Relaxed point defects in Zn3BeO4 (I-42m)

Each is one defect in a periodic cell, named by the atoms that it adds and removes. Nearby atoms may have rearranged, and its site needn't be the most stable one. Unless it was free, the lattice is the bulk crystal's, which may come from another functional.

F in place of one O atom (Be10FO39Zn30, charge +1), loosely relaxed in r2SCAN:
80
Lattice="-4.374 0 8.6181 -8.748 4.374 0 -6.561 -6.561 -4.3091" pbc="T T T"
O -7.798 -5.352 -3.344
O -9.705 -3.418 -3.343
Zn -6.659 -4.261 -2.26
Zn -12.995 -2.283 -2.266
Zn -8.764 -2.175 -2.15
Zn -10.905 0.014 -2.165
Zn -10.922 -4.392 -2.149
O -9.976 -5.607 -0.956
O -7.523 -3.163 -0.957
O -11.906 -3.147 -0.952
F -14.372 -1.257 -0.956
O -9.982 -1.224 -0.957
O -5.605 -1.236 -0.965
O -7.517 1.225 -0.965
O -11.873 1.252 -0.992
Zn -8.766 -4.381 0.006
Be -10.931 -2.185 -0.002
Be -6.56 -2.187 -0.006
Zn -8.738 -0.002 0.002
Zn -4.384 0.001 -0.003
Be -10.916 2.205 -0.008
Be -6.561 2.176 -0.012
Be -15.392 -2.272 0.077
Zn -12.989 0.129 0.114
O -5.595 -3.159 0.949
O -14.358 -3.148 0.954
O -9.984 -3.144 0.961
O -16.265 -1.233 0.955
O -11.907 -1.228 0.953
O -7.513 -1.238 0.956
O -3.154 -1.236 0.953
O -9.98 1.224 0.954
O -5.602 1.236 0.963
O -7.532 3.147 0.958
Zn -10.94 -4.381 2.149
Zn -6.565 0.001 2.148
Zn -17.506 -2.188 2.165
Zn -13.121 -2.202 2.158
Zn -8.74 -2.195 2.15
Zn -4.377 -2.173 2.173
Zn -15.307 -0.004 2.158
Zn -10.913 -0.003 2.166
Zn -2.209 -0.017 2.157
Zn -8.757 2.18 2.152
O -7.783 -3.419 3.345
O -14.072 -0.96 3.338
O -9.701 -0.969 3.346
O -5.337 -0.954 3.347
O -12.16 0.951 3.335
O -7.796 0.96 3.337
O -9.706 -5.327 3.353
O -16.534 -3.408 3.354
O -12.161 -3.422 3.355
O -9.709 3.415 3.351
Be -13.136 -4.381 4.301
Be -8.741 -4.371 4.299
Zn -15.282 -2.188 4.286
Zn -10.938 -2.176 4.292
Zn -6.562 -2.184 4.309
Be -13.117 0 4.305
Be -8.744 0 4.303
Be -4.378 -0.002 4.312
Zn -10.952 2.175 4.316
Zn -6.571 2.164 4.308
O -9.699 -3.419 5.271
O -12.164 -0.967 5.269
O -7.786 -0.953 5.263
O -16.525 -0.948 5.27
O -14.069 0.966 5.257
O -9.711 0.957 5.26
O -5.336 0.959 5.269
O -12.158 3.418 5.269
Zn -8.749 -2.167 6.448
Zn -10.937 -0.003 6.457
Zn -6.562 -0.002 6.464
Zn -13.117 2.189 6.461
Zn -8.762 2.168 6.467
O -5.593 -1.219 7.654
O -7.526 1.225 7.656
Zn -4.376 0.002 8.605
